Relaxed structures: Sn(100) on Li3PO4(110) (lithiophosphate structure)

The metal film is strained to fit the substrate, and the learned potential PET-MAD placed it. DFT then relaxed the substrate's upper half and the film's two nearest planes, with the rest of the film rigid.

The substrate's slab alone (54 Li, 72 O and 18 P atoms), relaxed in r2SCAN+rVV10:
144
Lattice="-7.978 4.8141 0 -7.978 -9.6281 0 0 0 33.5023" pbc="T T F"
O -8.675 -9.133 5.542
Li -8.407 -7.266 5.5
O -8.675 -4.319 5.542
Li -8.407 -2.452 5.5
O -8.675 0.496 5.542
Li -8.407 2.363 5.5
Li -14.866 -4.865 5.764
Li -6.888 -4.865 5.764
Li -6.888 -0.051 5.764
O -6.639 -6.725 5.896
O -6.638 -1.911 5.896
O -6.638 2.904 5.896
Li -11.325 -7.255 6.387
O -11.059 -4.286 6.429
Li -11.325 -2.441 6.387
Li -3.347 -2.441 6.387
O -11.059 0.528 6.429
O -3.081 0.528 6.429
O -9.677 -6.38 6.589
P -9.641 -4.824 6.629
O -9.677 -1.566 6.589
O -1.699 -1.566 6.589
P -9.641 -0.01 6.629
P -1.663 -0.01 6.629
O -14.112 -3.981 7.226
O -6.134 -3.981 7.226
O -6.134 0.833 7.226
P -6.155 -7.252 7.259
P -6.155 -2.438 7.259
P -6.155 2.376 7.259
O -12.704 -6.739 7.559
Li -12.447 -4.806 7.633
Li -4.468 -4.806 7.633
O -12.704 -1.925 7.559
O -4.726 -1.925 7.559
Li -4.468 0.008 7.633
O -9.121 -4.383 8.03
O -9.121 0.432 8.03
O -1.143 0.432 8.03
Li -9.005 -7.213 8.252
Li -9.005 -2.399 8.252
Li -9.005 2.415 8.252
O -7.118 -6.779 8.376
O -7.118 -1.965 8.376
O -7.118 2.849 8.376
Li -15.261 -4.808 8.583
Li -7.283 -4.808 8.583
Li -7.283 0.006 8.583
Li -11.905 -7.223 9.32
Li -11.905 -2.409 9.32
Li -3.927 -2.409 9.32
O -12.075 -4.366 9.508
O -4.097 -4.366 9.508
O -4.097 0.448 9.508
Li -10.184 -4.819 9.596
Li -10.184 -0.006 9.596
Li -2.206 -0.005 9.596
O -10.039 -6.758 9.833
O -10.039 -1.944 9.833
O -2.061 -1.944 9.833
Li -6.733 -7.229 10.225
Li -6.733 -2.415 10.225
Li -6.733 2.399 10.225
O -14.463 -4.346 10.342
O -6.485 -4.346 10.342
O -6.485 0.468 10.342
O -13.049 -6.403 10.638
P -13.03 -4.86 10.617
P -5.052 -4.86 10.617
O -13.049 -1.589 10.638
O -5.071 -1.589 10.638
P -5.052 -0.046 10.617
P -9.553 -7.267 11.214
O -9.535 -3.996 11.192
P -9.553 -2.453 11.214
O -9.535 0.819 11.192
O -1.557 0.819 11.192
P -9.553 2.361 11.214
O -8.12 -6.753 11.488
O -8.12 -1.939 11.488
O -8.12 2.875 11.488
Li -15.851 -4.822 11.605
Li -7.872 -4.822 11.605
Li -7.872 -0.008 11.605
O -12.546 -4.352 11.998
O -4.568 -4.352 11.998
O -4.568 0.462 11.998
Li -12.397 -2.413 12.234
Li -4.419 -2.413 12.234
Li -4.419 2.401 12.234
O -10.507 -6.775 12.323
O -10.507 -1.961 12.323
O -2.529 -1.961 12.323
Li -10.677 -4.817 12.51
Li -10.677 -0.003 12.51
Li -2.699 -0.003 12.51
Li -7.323 -7.217 13.247
Li -7.323 -2.403 13.247
Li -7.323 2.411 13.247
O -15.468 -4.373 13.456
O -7.49 -4.373 13.456
O -7.49 0.441 13.456
Li -13.579 -4.809 13.577
Li -5.601 -4.809 13.577
Li -5.601 0.005 13.577
O -13.463 -1.977 13.796
O -5.484 -1.977 13.796
O -5.484 2.837 13.796
Li -10.136 -7.216 14.197
Li -10.136 -2.402 14.197
Li -2.158 -2.402 14.197
O -9.881 -4.336 14.277
O -9.881 0.478 14.277
O -1.903 0.478 14.277
O -8.471 -6.391 14.605
P -8.45 -4.847 14.575
O -8.471 -1.577 14.605
P -8.45 -0.033 14.575
P -0.472 -0.033 14.575
O -8.471 3.237 14.605
O -12.908 -3.975 15.237
O -4.93 -3.975 15.237
P -12.944 -2.419 15.197
P -4.966 -2.419 15.197
O -4.93 0.839 15.237
P -4.966 2.395 15.197
O -11.526 -6.695 15.399
Li -11.259 -4.85 15.45
O -11.526 -1.88 15.399
O -3.548 -1.88 15.399
Li -11.259 -0.036 15.45
Li -3.281 -0.036 15.45
O -7.965 -9.137 15.937
O -7.965 -4.323 15.937
O -7.965 0.491 15.937
Li -7.719 -7.275 16.072
Li -7.719 -2.461 16.072
Li -7.719 2.353 16.072
O -5.932 -6.727 16.282
Li -14.172 -4.863 16.332
Li -6.194 -4.862 16.332
O -5.932 -1.913 16.282
Li -6.194 -0.049 16.332
O -5.932 2.901 16.282

The strained film alone (48 Sn atoms), relaxed in r2SCAN+rVV10:
48
Lattice="-7.978 4.8141 0 -7.978 -9.6281 0 0 0 33.5023" pbc="T T F"
Sn -8.386 -7.959 18.678
Sn -11.045 -6.354 18.678
Sn -6.962 -5.175 18.672
Sn -13.704 -4.749 18.678
Sn -9.621 -3.57 18.672
Sn -5.726 -2.342 18.678
Sn -12.28 -1.966 18.672
Sn -1.643 -1.163 18.672
Sn -8.386 -0.738 18.678
Sn -4.302 0.441 18.672
Sn -11.045 0.867 18.678
Sn -6.962 2.046 18.672
Sn -9.791 -7.091 21.414
Sn -5.533 -6.056 21.411
Sn -12.451 -5.487 21.414
Sn -8.193 -4.451 21.411
Sn -15.11 -3.882 21.414
Sn -4.473 -3.08 21.414
Sn -10.852 -2.846 21.411
Sn -7.132 -1.475 21.414
Sn -2.874 -0.439 21.411
Sn -9.791 0.13 21.414
Sn -5.533 1.165 21.411
Sn -8.193 2.77 21.411
Sn -7.999 -8.178 24.332
Sn -10.659 -6.573 24.332
Sn -13.318 -4.968 24.332
Sn -7.334 -4.968 24.332
Sn -9.994 -3.364 24.332
Sn -5.34 -2.561 24.332
Sn -12.653 -1.759 24.332
Sn -7.999 -0.957 24.332
Sn -2.016 -0.957 24.332
Sn -10.659 0.648 24.332
Sn -4.675 0.648 24.332
Sn -7.334 2.253 24.332
Sn -7.334 -8.579 27.265
Sn -9.994 -6.974 27.265
Sn -5.34 -6.172 27.265
Sn -12.653 -5.369 27.265
Sn -7.999 -4.567 27.265
Sn -10.659 -2.962 27.265
Sn -4.675 -2.962 27.265
Sn -7.334 -1.358 27.265
Sn -2.681 -0.555 27.265
Sn -9.994 0.247 27.265
Sn -5.34 1.049 27.265
Sn -7.999 2.654 27.265
